Relaxed structures from a DFT study of Ga on Sn's site in free-standing monolayer 1T-SnS2

They can include metastable forms and reference structures, such as a clean host or a free molecule. Learned potentials proposed many of the starting structures, and made any amorphous part.

A slab (GaS72Sn35, charge +1), relaxed in HSE06:
108
Lattice="21.9573 0 0 -10.9787 19.0156 0 0 0 19" pbc="T T F"
S 11.052 16.721 7.666
S 2.057 1.23 7.844
S 9.119 13.707 7.934
S -7.234 16.893 7.926
S 5.594 1.095 8.044
S 12.859 13.643 7.961
S 9.183 1.068 8.129
S 7.337 4.241 8.13
S 5.489 7.39 8.138
S 9.164 7.383 8.119
S 3.649 10.55 8.121
S 10.992 10.533 8.053
S 14.676 10.502 8.111
S 7.316 10.557 8.074
S -5.455 13.692 8.059
S -1.817 13.713 8.122
S 1.819 13.732 8.133
S 5.462 13.733 8.079
S -3.613 16.904 8.072
S 0.01 16.907 8.147
S 12.811 1.067 8.199
S 3.618 4.23 8.199
S 11.009 4.222 8.169
S 16.518 7.315 8.239
S 1.805 7.374 8.192
S 12.841 7.364 8.162
S -3.64 10.516 8.162
S -0.008 10.535 8.165
S 3.637 16.936 8.202
S 7.193 17.043 8.157
S 16.461 1.054 8.322
S 14.692 4.197 8.265
S -1.822 7.335 8.273
S -0.082 4.172 8.352
S 18.435 4.076 8.462
Ga -10.356 18.728 8.609
S 20.477 0.557 8.878
Sn 9.163 15.862 9.236
Sn -9.086 15.794 9.303
Sn 3.74 0.02 9.382
Sn 10.987 12.679 9.423
Sn 7.334 0.002 9.544
Sn 9.157 9.513 9.528
Sn -7.295 12.65 9.502
Sn 7.325 12.682 9.488
Sn -5.463 15.832 9.463
Sn 10.94 -0.001 9.615
Sn 5.501 3.187 9.57
Sn 9.149 3.179 9.597
Sn 7.329 6.348 9.586
Sn 10.982 6.348 9.6
Sn 3.677 6.353 9.626
Sn -5.474 9.492 9.622
Sn 1.836 9.5 9.61
Sn 5.502 9.515 9.563
Sn 12.816 9.509 9.56
Sn 3.642 12.647 9.561
Sn -3.651 12.66 9.566
Sn -0.006 12.658 9.589
Sn -1.835 15.832 9.563
Sn 1.797 15.82 9.608
Sn 5.442 15.771 9.575
Sn 1.81 3.174 9.734
Sn 12.796 3.182 9.667
Sn 0.034 6.349 9.733
Sn 14.642 6.342 9.675
Sn -1.822 9.497 9.654
Sn 3.535 19.008 9.705
Sn 16.468 3.192 9.8
Sn -3.637 6.331 9.763
Sn 6.944 18.916 9.928
Sn -1.707 3.237 10.12
S -9.311 18.023 10.55
S 9.273 18.35 10.57
S 10.954 14.904 10.758
S 9.176 11.682 10.922
S 12.786 11.676 10.944
S -7.352 14.822 10.879
S 7.419 14.874 10.892
S -5.533 17.938 10.916
S 3.708 2.023 10.981
S 7.318 2.102 11.018
S 5.523 5.283 11.048
S 9.155 5.295 11.044
S 3.7 8.494 11.048
S 7.344 8.485 11.01
S 10.978 8.489 11.013
S -5.505 11.646 11.016
S 1.836 11.622 11.041
S 5.529 11.662 10.987
S 3.649 14.742 11.038
S -3.688 14.793 10.985
S -0.023 14.774 11.043
S -1.871 17.944 11.031
S 10.956 2.108 11.076
S 1.908 5.344 11.133
S 12.794 5.297 11.099
S -3.67 8.493 11.13
S 0.024 8.489 11.118
S 14.625 8.484 11.069
S -1.837 11.635 11.057
S 1.745 17.925 11.105
S 14.597 2.087 11.165
S 16.452 5.305 11.201
S 18.258 2.027 11.268
S 0.161 2.271 11.334
S -1.826 5.418 11.321
S 5.282 17.808 11.259

A slab (GaS72Sn35, charge +1), relaxed in HSE06:
108
Lattice="21.9573 0 0 -10.9787 19.0156 0 0 0 19" pbc="T T F"
S 12.809 13.588 7.783
S 5.587 1.145 7.903
S 7.302 10.526 7.933
S 10.974 10.492 7.91
S 14.661 10.516 7.947
S 9.122 13.684 7.896
S 10.934 16.861 7.917
S 9.185 1.064 8.009
S 7.325 4.234 8.01
S 11.014 4.203 8.017
S 12.839 7.344 7.991
S 1.805 7.412 8.036
S 5.474 7.371 7.995
S 9.155 7.356 7.972
S 16.501 7.356 8.047
S -3.668 10.58 8.006
S -0.023 10.59 8.011
S 3.633 10.573 7.97
S 5.458 13.742 7.961
S -5.511 13.762 7.965
S -1.855 13.765 8.006
S 1.805 13.761 8.002
S -3.695 16.933 8.003
S -0.01 16.924 8.031
S 3.661 16.926 8.05
S -7.424 16.984 8.024
S 12.852 1.053 8.062
S 16.525 1.056 8.134
S 3.604 4.197 8.112
S 14.699 4.192 8.084
S 0 4.257 8.145
S -1.828 7.408 8.068
S 7.304 16.933 8.057
S 20.177 1.036 8.232
S 1.802 1.053 8.163
S 18.383 4.17 8.193
Ga 11.002 18.926 9.009
Sn 12.735 15.609 9.14
Sn 3.842 0.169 9.27
Sn 10.939 12.576 9.332
Sn 7.369 0.022 9.442
Sn 10.995 6.321 9.446
Sn 5.47 9.506 9.41
Sn 9.139 9.466 9.394
Sn 12.817 9.462 9.397
Sn 7.274 12.623 9.372
Sn 14.643 12.623 9.367
Sn -3.669 12.687 9.445
Sn 3.64 12.675 9.425
Sn 9.093 15.728 9.376
Sn -5.515 15.849 9.434
Sn 11.006 0.007 9.489
Sn 5.509 3.248 9.493
Sn 9.175 3.18 9.459
Sn 12.841 3.163 9.507
Sn 7.328 6.347 9.452
Sn 14.662 6.318 9.497
Sn -3.64 6.356 9.548
Sn 3.651 6.388 9.486
Sn -5.481 9.496 9.452
Sn -1.836 9.53 9.48
Sn 1.82 9.533 9.454
Sn -0.012 12.692 9.458
Sn 1.823 15.849 9.478
Sn 5.472 15.819 9.468
Sn -1.84 15.855 9.465
Sn 3.684 19.012 9.54
Sn 18.311 0.006 9.599
Sn 16.513 3.169 9.602
Sn 0 6.386 9.553
Sn -1.743 3.22 9.746
Sn 1.779 3.267 9.69
S 9.142 11.591 10.819
S 12.794 11.614 10.799
S 11.03 14.718 10.75
S -7.446 14.836 10.773
S -5.587 17.994 10.845
S 3.707 2.058 10.935
S 7.319 2.11 10.897
S 10.977 2.111 10.934
S 5.514 5.316 10.94
S 9.159 5.284 10.904
S 12.809 5.284 10.933
S -3.682 8.52 10.946
S 0.004 8.525 10.948
S 3.682 8.511 10.905
S 7.323 8.461 10.871
S 10.981 8.452 10.861
S 14.629 8.467 10.898
S 1.826 11.646 10.899
S 5.486 11.606 10.858
S -5.53 11.661 10.877
S -1.853 11.662 10.913
S 7.302 14.679 10.864
S -3.714 14.816 10.897
S -0.025 14.801 10.918
S 3.652 14.769 10.91
S -1.857 17.963 10.921
S 14.645 2.098 10.998
S 16.468 5.305 11.003
S 1.903 5.436 11.019
S 1.826 17.947 10.955
S 5.508 17.895 10.99
S 18.324 2.08 11.085
S -1.848 5.423 11.056
S 9.039 17.591 11.141
S 0.064 2.487 11.217
S 10.954 18.272 11.186

A slab (GaS72Sn35, net moment 1 μB), relaxed in HSE06:
108
Lattice="21.9573 0 0 -10.9787 19.0156 0 0 0 19" pbc="T T F"
S 1.784 0.969 8.037
S 5.492 1.045 8.026
S 3.658 4.221 7.975
S 7.317 4.219 8.03
S -0.054 4.255 8.004
S 18.258 4.252 8.049
S -1.847 7.409 8.039
S 1.827 7.409 8.012
S 5.484 7.394 8.022
S 9.146 7.392 8.04
S 16.452 7.407 8.048
S -3.662 10.572 8.045
S 0.001 10.576 8.038
S 3.664 10.577 8.037
S 7.317 10.569 8.044
S 10.974 10.563 8.047
S 14.633 10.566 8.045
S -5.484 13.73 8.043
S -1.822 13.74 8.049
S 12.808 13.724 8.044
S -7.311 16.879 8.027
S -3.649 16.9 8.044
S 9.161 1.053 8.054
S 12.837 1.055 8.082
S 16.539 1.05 8.132
S 10.979 4.221 8.057
S 14.637 4.22 8.075
S 12.803 7.392 8.052
S 1.841 13.749 8.058
S 9.148 13.746 8.063
S 5.499 13.755 8.063
S 0.017 16.908 8.066
S 3.684 16.918 8.091
S 10.985 16.907 8.062
S 7.337 16.952 8.107
S 20.274 1.078 8.246
Sn 1.809 3.118 9.352
Sn 10.985 0.001 9.517
Sn 14.661 0.002 9.55
Sn 5.47 3.155 9.459
Sn 9.137 3.166 9.497
Sn 12.799 3.17 9.521
Sn 16.45 3.171 9.544
Sn -1.896 3.288 9.504
Sn 3.646 6.32 9.452
Sn 7.308 6.332 9.475
Sn 10.968 6.338 9.5
Sn 14.625 6.346 9.51
Sn -3.684 6.381 9.501
Sn 0.008 6.357 9.461
Sn -5.5 9.526 9.497
Sn -1.829 9.524 9.489
Sn 1.835 9.517 9.479
Sn 5.486 9.503 9.483
Sn 9.142 9.507 9.492
Sn 12.801 9.511 9.498
Sn -7.322 12.682 9.494
Sn -3.659 12.686 9.495
Sn 0.006 12.687 9.498
Sn 3.669 12.686 9.502
Sn 7.325 12.681 9.505
Sn 10.978 12.679 9.5
Sn -9.147 15.843 9.492
Sn -5.491 15.848 9.49
Sn -1.826 15.852 9.504
Sn 1.841 15.853 9.524
Sn 5.512 15.855 9.539
Sn 9.173 15.862 9.53
Ga 11.097 18.805 9.491
Sn -7.346 19.003 9.462
Sn -3.667 19.013 9.491
Sn 7.376 19.007 9.648
S -0.089 2.001 10.76
S 3.608 2.12 10.89
S 7.295 2.114 10.934
S 1.801 5.218 10.871
S 5.464 5.268 10.909
S 9.13 5.28 10.941
S 3.647 8.427 10.919
S 7.307 8.44 10.933
S 10.969 8.448 10.946
S -3.664 8.474 10.95
S 0.005 8.452 10.927
S -5.49 11.627 10.947
S -1.826 11.625 10.944
S 1.834 11.619 10.942
S 5.487 11.609 10.944
S 9.148 11.61 10.949
S 12.809 11.615 10.948
S -7.313 14.786 10.943
S -3.659 14.793 10.946
S -9.161 17.955 10.923
S -5.502 17.965 10.929
S 10.965 2.116 10.962
S 14.627 2.121 10.99
S 18.301 2.172 11
S -1.832 5.333 10.957
S 12.798 5.288 10.961
S 16.465 5.306 10.963
S 14.633 8.459 10.951
S 0.002 14.791 10.958
S 3.667 14.788 10.969
S 7.33 14.781 10.97
S 10.997 14.77 10.961
S -1.835 17.963 10.953
S 1.833 17.963 10.978
S 5.495 17.957 11.025
S 9.25 17.951 10.957

A slab (GaS72Sn35, net moment 1 μB), relaxed in HSE06:
108
Lattice="21.9573 0 0 -10.9787 19.0156 0 0 0 19" pbc="T T F"
S 5.625 1.154 7.845
S 7.305 10.522 7.932
S 3.639 10.562 7.93
S 5.459 13.726 7.942
S 9.12 13.658 7.935
S 10.849 16.81 7.894
S 9.195 1.063 7.982
S 12.847 1.057 8.029
S 3.608 4.182 8.034
S 7.34 4.24 7.97
S 11.015 4.218 7.996
S -1.83 7.401 8.006
S 1.807 7.401 7.968
S 5.481 7.364 7.953
S 9.165 7.376 7.967
S 12.834 7.38 8.002
S 16.484 7.379 8.02
S 10.99 10.541 7.976
S -3.671 10.58 7.981
S -0.02 10.579 7.959
S 14.637 10.572 8.007
S -5.51 13.745 7.994
S 12.802 13.737 8.034
S -1.849 13.751 7.973
S 1.808 13.751 7.96
S -3.666 16.919 7.992
S -0.001 16.921 7.999
S 3.653 16.92 8.015
S 7.28 16.914 8.037
S -7.301 16.953 7.974
S 1.782 1.004 8.093
S 16.507 1.056 8.086
S -0.006 4.239 8.065
S 14.687 4.207 8.05
S 18.366 4.176 8.129
S 20.148 1.046 8.168
Ga 10.96 18.863 8.898
Sn 3.868 0.105 9.154
Sn 7.378 0.007 9.419
Sn 5.506 3.221 9.427
Sn 9.175 3.179 9.43
Sn 7.328 6.341 9.421
Sn 10.997 6.333 9.44
Sn 3.649 6.364 9.417
Sn -5.486 9.516 9.447
Sn -1.838 9.522 9.427
Sn 1.82 9.518 9.397
Sn 5.471 9.497 9.382
Sn 9.143 9.481 9.409
Sn 12.818 9.495 9.449
Sn 7.279 12.624 9.383
Sn 10.957 12.625 9.442
Sn -3.672 12.69 9.433
Sn -0.013 12.684 9.409
Sn 3.641 12.667 9.387
Sn 9.093 15.724 9.383
Sn -5.514 15.846 9.448
Sn -1.833 15.849 9.436
Sn 1.822 15.843 9.44
Sn 5.464 15.815 9.443
Sn 11.007 0.005 9.461
Sn 12.839 3.168 9.477
Sn 16.509 3.171 9.548
Sn 14.658 6.332 9.477
Sn -3.643 6.355 9.49
Sn 0.001 6.362 9.477
Sn 14.632 12.681 9.48
Sn 12.715 15.801 9.514
Sn 3.677 19.01 9.503
Sn 7.319 19.013 9.547
Sn 1.777 3.218 9.594
Sn -1.747 3.201 9.672
S 3.696 2.011 10.832
S 1.823 11.628 10.849
S 5.465 11.592 10.838
S -5.548 18.021 10.824
S 7.323 2.113 10.857
S 10.982 2.115 10.905
S 5.5 5.29 10.88
S 9.155 5.279 10.88
S 12.812 5.281 10.914
S 1.902 5.402 10.933
S 7.304 8.438 10.853
S 10.973 8.438 10.881
S -3.665 8.499 10.904
S 0.008 8.5 10.882
S 3.671 8.486 10.85
S 14.642 8.453 10.907
S -5.486 11.627 10.899
S -1.834 11.644 10.873
S 9.107 11.563 10.856
S 12.794 11.597 10.905
S 7.259 14.69 10.861
S 10.852 14.668 10.92
S -7.257 14.767 10.948
S -3.663 14.814 10.885
S -0.009 14.79 10.88
S 3.637 14.762 10.877
S 1.827 17.946 10.922
S -1.832 17.969 10.899
S 14.645 2.103 10.956
S 18.315 2.087 11.025
S 16.473 5.301 10.957
S -1.847 5.408 10.982
S 5.485 17.909 10.957
S 8.988 17.631 11.116
S 10.907 18.308 11.118
S 0.062 2.501 11.155

A slab (GaS72Sn35, charge -1), relaxed in HSE06:
108
Lattice="21.9573 0 0 -10.9787 19.0156 0 0 0 19" pbc="T T F"
S -0.003 4.228 8.038
S 7.314 4.219 8.049
S 10.977 4.217 8.049
S -1.828 7.394 8.048
S 9.144 7.392 8.042
S 12.808 7.39 8.041
S 16.471 7.389 8.045
S -3.657 10.563 8.048
S 10.974 10.566 8.039
S 14.638 10.566 8.04
S -5.486 13.733 8.044
S 12.803 13.745 8.044
S -7.316 16.898 8.035
S 1.778 1.024 8.071
S 5.477 1.048 8.055
S 9.146 1.047 8.058
S 12.811 1.046 8.063
S 16.478 1.045 8.066
S 20.173 1.023 8.077
S 3.648 4.215 8.053
S 14.64 4.216 8.052
S 18.305 4.211 8.055
S 1.827 7.396 8.052
S 5.482 7.393 8.05
S 0.001 10.564 8.059
S 3.655 10.566 8.061
S 7.312 10.568 8.051
S -1.827 13.731 8.059
S 1.829 13.732 8.069
S 5.482 13.734 8.063
S 9.145 13.746 8.054
S -3.657 16.897 8.053
S 0.001 16.897 8.066
S 3.657 16.896 8.068
S 7.309 16.897 8.051
S 10.973 16.957 8.071
Sn 1.794 3.108 9.497
Sn 20.16 3.107 9.499
Sn 5.467 3.154 9.497
Sn 9.14 3.162 9.498
Sn 12.813 3.162 9.502
Sn 16.487 3.154 9.503
Sn -0.002 6.311 9.498
Sn 3.646 6.315 9.498
Sn 7.31 6.331 9.492
Sn 10.976 6.335 9.489
Sn 14.643 6.331 9.491
Sn 18.308 6.315 9.495
Sn -1.831 9.497 9.501
Sn 1.828 9.497 9.508
Sn 5.487 9.504 9.501
Sn 9.147 9.512 9.488
Sn 12.806 9.512 9.484
Sn 16.466 9.505 9.49
Sn -3.668 12.678 9.499
Sn -0.002 12.673 9.513
Sn 3.664 12.677 9.516
Sn 7.329 12.694 9.503
Sn 10.976 12.698 9.488
Sn 14.624 12.694 9.488
Sn -1.838 15.847 9.51
Sn 1.835 15.846 9.52
Sn -5.512 15.855 9.497
Sn 5.509 15.855 9.517
Sn 9.181 15.902 9.502
Sn 12.773 15.902 9.491
Sn -7.389 19.013 9.497
Sn -3.685 19.013 9.503
Sn -0.002 19.012 9.511
Sn 3.681 19.012 9.515
Sn 7.385 19.013 9.51
Ga 10.976 19.012 9.501
S -0.002 2.054 10.925
S 7.317 2.114 10.949
S -1.831 5.267 10.941
S 1.826 5.266 10.942
S 5.491 5.279 10.945
S 9.148 5.282 10.942
S 12.805 5.283 10.943
S 16.463 5.281 10.946
S -3.666 8.444 10.942
S -0.004 8.442 10.95
S 3.66 8.442 10.95
S 7.322 8.447 10.942
S 10.978 8.449 10.935
S 14.633 8.449 10.936
S -5.499 11.618 10.939
S 9.153 11.614 10.943
S 12.804 11.615 10.936
S -7.334 14.793 10.935
S -3.67 14.787 10.948
S -9.2 17.983 10.922
S -5.506 17.959 10.942
S 9.199 17.983 10.931
S 3.662 2.112 10.957
S 10.976 2.115 10.952
S 14.637 2.116 10.957
S 18.293 2.115 10.964
S -1.837 11.614 10.952
S 1.829 11.614 10.96
S 5.496 11.616 10.954
S -0.004 14.787 10.962
S 3.663 14.788 10.965
S 7.332 14.793 10.952
S 10.979 14.779 10.953
S -1.837 17.96 10.955
S 1.831 17.961 10.963
S 5.502 17.962 10.959

A slab (GaS72Sn35, charge +2, net moment 1 μB), relaxed in rev-vdW-DF2:
108
Lattice="22.0974 0 0 -11.0487 19.1369 0 0 0 19" pbc="T T F"
S 11.106 16.803 7.639
S 2.03 1.186 7.729
S 5.627 1.082 7.94
S 12.945 13.718 7.905
S 9.18 13.792 7.895
S -7.281 16.978 7.866
S 9.252 1.072 8.047
S 3.654 4.268 8.02
S 7.383 4.265 8.022
S 5.517 7.44 8.036
S 9.216 7.432 8.037
S 3.677 10.628 8.047
S 7.359 10.627 8.007
S 11.056 10.596 7.989
S 14.762 10.572 8.042
S -5.484 13.777 7.995
S 5.52 13.854 8.04
S -3.627 17.004 8
S 12.912 1.079 8.143
S 11.074 4.252 8.093
S 1.805 7.416 8.091
S 12.911 7.415 8.093
S -3.666 10.589 8.093
S -0.008 10.61 8.09
S -1.817 13.805 8.055
S 1.848 13.834 8.075
S 0.032 17.019 8.085
S 14.77 4.238 8.204
S -1.861 7.39 8.203
S 16.598 7.383 8.169
S 3.694 17.058 8.161
S 7.318 17.218 8.156
S 16.595 1.083 8.295
S -0.173 4.18 8.252
S 18.496 4.158 8.393
Ga -10.351 18.747 8.607
S 20.83 0.55 9.337
Sn -9.114 15.847 9.305
Sn 9.236 15.917 9.271
Sn -7.245 19.127 9.339
Sn 11.062 12.735 9.41
Sn -5.476 15.921 9.438
Sn 1.842 3.185 9.503
Sn 5.54 3.199 9.472
Sn 9.201 3.197 9.545
Sn 3.696 6.386 9.536
Sn 7.367 6.385 9.52
Sn 5.531 9.568 9.519
Sn 9.206 9.565 9.496
Sn 12.887 9.567 9.533
Sn -7.332 12.72 9.478
Sn -3.665 12.747 9.534
Sn 3.672 12.74 9.539
Sn 7.369 12.748 9.475
Sn -1.83 15.936 9.533
Sn -3.649 19.132 9.494
Sn 11.02 0 9.584
Sn 12.859 3.208 9.64
Sn 11.036 6.388 9.563
Sn -5.524 9.574 9.59
Sn -1.835 9.582 9.617
Sn 1.849 9.577 9.56
Sn 0.004 12.751 9.559
Sn 1.82 15.931 9.595
Sn 5.484 15.892 9.591
Sn 14.616 0.003 9.698
Sn -3.713 6.438 9.741
Sn 0.027 6.427 9.662
Sn 14.707 6.397 9.651
Sn 16.524 3.232 9.784
Sn 7.025 19.054 9.943
Sn -1.836 3.439 10.104
S -9.309 18.11 10.58
S 11.058 14.965 10.801
S 9.337 18.304 10.835
S 3.678 2.053 10.901
S 9.229 11.743 10.941
S -7.371 14.899 10.903
S 7.467 14.963 10.935
S -5.547 18.056 10.917
S 7.338 2.116 10.988
S 5.52 5.293 10.997
S 9.185 5.322 11.029
S 3.699 8.509 11.023
S 7.37 8.52 11
S 11.033 8.537 11.017
S -5.533 11.724 11.026
S 1.854 11.696 11.043
S 5.554 11.721 10.996
S 12.873 11.74 10.96
S -3.695 14.888 10.994
S -1.876 18.062 11.03
S 11.009 2.124 11.076
S 1.863 5.282 11.053
S 12.855 5.336 11.107
S 0.032 8.545 11.105
S 14.71 8.546 11.079
S -3.702 8.579 11.142
S -1.839 11.716 11.062
S 3.679 14.842 11.067
S -0.014 14.872 11.055
S 1.763 18.048 11.123
S 14.678 2.116 11.193
S 0.089 2.206 11.171
S 16.544 5.36 11.219
S 18.399 2.08 11.291
S 5.332 17.948 11.296
S -1.844 5.542 11.361

A slab (GaS72Sn35, charge +1), relaxed in rev-vdW-DF2:
108
Lattice="22.0974 0 0 -11.0487 19.1369 0 0 0 19" pbc="T T F"
S 12.893 13.696 7.797
S 11.002 16.947 7.836
S 5.621 1.14 7.89
S 7.35 10.589 7.931
S 11.043 10.559 7.907
S 14.748 10.591 7.943
S 9.177 13.759 7.874
S 9.242 1.064 8.002
S 12.928 1.054 8.045
S 11.079 4.228 8.006
S 7.375 4.256 7.996
S 5.513 7.415 7.984
S 9.212 7.402 7.968
S 12.914 7.394 7.981
S 16.597 7.41 8.02
S -1.84 7.459 8.031
S 1.819 7.459 8.008
S 3.66 10.638 7.964
S -3.695 10.651 7.993
S -0.021 10.657 7.997
S -5.547 13.849 7.964
S 1.818 13.844 7.996
S 5.493 13.822 7.952
S -1.866 13.85 8.001
S -3.715 17.034 7.998
S -0.01 17.027 8.026
S 3.68 17.028 8.033
S 7.339 17.033 8.006
S -7.466 17.081 7.996
S 1.828 1.075 8.063
S 16.621 1.058 8.086
S 20.298 1.051 8.128
S 3.637 4.221 8.068
S 14.78 4.221 8.053
S 18.486 4.199 8.128
S -0.003 4.285 8.08
Ga 11.076 19.047 8.869
Sn 12.809 15.741 9.186
Sn 3.851 0.152 9.274
Sn 9.196 9.526 9.427
Sn 12.897 9.525 9.428
Sn 5.505 9.563 9.441
Sn 7.322 12.704 9.403
Sn 11.011 12.661 9.358
Sn 14.73 12.712 9.403
Sn 9.15 15.829 9.355
Sn 7.413 0.016 9.468
Sn 11.076 0.003 9.516
Sn 9.231 3.196 9.485
Sn 12.921 3.18 9.522
Sn 5.541 3.257 9.499
Sn -3.665 6.394 9.538
Sn -0.002 6.419 9.541
Sn 3.672 6.421 9.496
Sn 7.372 6.382 9.479
Sn 11.064 6.359 9.474
Sn 14.754 6.358 9.508
Sn -5.52 9.559 9.473
Sn -1.849 9.588 9.493
Sn 1.831 9.587 9.474
Sn -3.694 12.766 9.475
Sn -0.012 12.769 9.486
Sn 3.664 12.752 9.456
Sn -5.547 15.947 9.468
Sn 1.836 15.946 9.507
Sn 5.509 15.919 9.482
Sn -1.851 15.952 9.498
Sn 3.71 19.13 9.549
Sn 18.435 0.004 9.561
Sn 16.616 3.188 9.584
Sn 1.788 3.275 9.647
Sn -1.76 3.23 9.695
S 11.09 14.822 10.804
S -7.496 14.944 10.845
S 7.366 8.509 10.936
S 11.05 8.504 10.926
S -5.568 11.734 10.941
S 5.524 11.68 10.924
S 9.2 11.669 10.883
S 12.87 11.689 10.868
S 7.361 14.791 10.91
S -5.626 18.107 10.901
S 3.701 2.054 10.961
S 7.358 2.121 10.953
S 11.049 2.123 10.993
S 14.749 2.11 11.035
S 5.537 5.334 10.988
S 9.214 5.313 10.965
S 12.894 5.314 10.986
S 16.578 5.329 11.032
S 1.906 5.439 11.04
S 14.724 8.516 10.954
S -3.705 8.564 10.989
S 0.001 8.561 10.99
S 3.701 8.554 10.96
S -1.864 11.726 10.971
S 1.837 11.711 10.96
S -3.734 14.906 10.966
S -0.021 14.891 10.983
S 3.682 14.864 10.97
S 5.565 18.012 11.023
S -1.868 18.076 10.986
S 1.847 18.061 11.013
S 18.453 2.088 11.085
S -1.863 5.43 11.067
S 9.16 17.735 11.142
S 11.09 18.426 11.094
S 0.056 2.483 11.203

A slab (GaS72Sn35, net moment 1 μB), relaxed in rev-vdW-DF2:
108
Lattice="22.0974 0 0 -11.0487 19.1369 0 0 0 19" pbc="T T F"
S 1.788 1.032 8.046
S 20.322 1.033 8.03
S 5.501 1.058 8.028
S 9.196 1.055 8.017
S 12.891 1.056 8.008
S 16.588 1.06 8.002
S 3.666 4.234 8.029
S 7.352 4.244 8.015
S 11.044 4.246 8
S 14.737 4.248 7.999
S 18.43 4.242 8.01
S 0.005 4.254 8.019
S -1.836 7.444 8.026
S 1.838 7.441 8.032
S 5.512 7.436 8.017
S 9.199 7.441 8
S 12.892 7.444 7.995
S 16.583 7.442 8.008
S -3.676 10.636 8.028
S 0 10.633 8.038
S 3.677 10.632 8.029
S 7.36 10.636 8.008
S 11.047 10.639 7.999
S 14.736 10.641 8.008
S -5.521 13.825 8.026
S -1.84 13.82 8.038
S 1.839 13.82 8.035
S 5.522 13.822 8.017
S 9.212 13.836 8.002
S 12.888 13.841 8.011
S -7.363 17.015 8.021
S -3.685 17.008 8.032
S -0.002 17.005 8.03
S 3.683 17.008 8.017
S 7.367 17.011 7.997
S 11.054 17.084 8.033
Ga 0.002 0.001 9.492
Sn 11.048 0 9.501
Sn 14.751 0.002 9.491
Sn 18.471 0.005 9.478
Sn -1.815 3.142 9.497
Sn 1.809 3.143 9.519
Sn 5.506 3.179 9.514
Sn 9.201 3.185 9.492
Sn 12.894 3.187 9.483
Sn 16.588 3.183 9.488
Sn -3.674 6.363 9.498
Sn -0.002 6.363 9.511
Sn 3.671 6.363 9.511
Sn 7.359 6.375 9.492
Sn 11.048 6.378 9.475
Sn 14.736 6.377 9.48
Sn -5.525 9.568 9.497
Sn -1.842 9.563 9.519
Sn 1.841 9.563 9.52
Sn 5.524 9.568 9.501
Sn 9.207 9.573 9.483
Sn 12.89 9.574 9.479
Sn -7.376 12.773 9.498
Sn -3.688 12.76 9.519
Sn 0 12.758 9.529
Sn 3.688 12.761 9.514
Sn 7.377 12.773 9.491
Sn 11.049 12.774 9.488
Sn -1.846 15.949 9.52
Sn -9.235 15.994 9.499
Sn -5.54 15.954 9.512
Sn 1.847 15.951 9.514
Sn 5.542 15.957 9.492
Sn 9.238 15.993 9.479
Sn -7.421 19.133 9.52
Sn -3.702 19.134 9.511
S 9.264 18.107 10.948
S -0.008 2.048 10.96
S 3.679 2.123 11.004
S 7.365 2.127 10.987
S 11.051 2.131 10.975
S 14.734 2.129 10.97
S 18.411 2.123 10.978
S -1.841 5.295 10.986
S 1.834 5.299 10.998
S 5.525 5.315 10.988
S 9.209 5.317 10.97
S 12.888 5.317 10.963
S 16.569 5.312 10.972
S -3.69 8.496 10.988
S -0.001 8.497 11.001
S 3.687 8.5 10.995
S 7.37 8.504 10.974
S 11.048 8.504 10.963
S 14.725 8.502 10.969
S -5.536 11.694 10.988
S -1.846 11.692 11.005
S 1.848 11.694 11.004
S 5.537 11.699 10.986
S 9.21 11.695 10.97
S 12.885 11.693 10.972
S -7.383 14.894 10.987
S -3.691 14.887 11.001
S 0.003 14.89 11.004
S 3.696 14.892 10.991
S 7.383 14.901 10.974
S 11.043 14.884 10.978
S -9.278 18.106 10.962
S -5.541 18.075 10.999
S -1.844 18.08 10.995
S 1.852 18.082 10.986
S 5.55 18.08 10.973
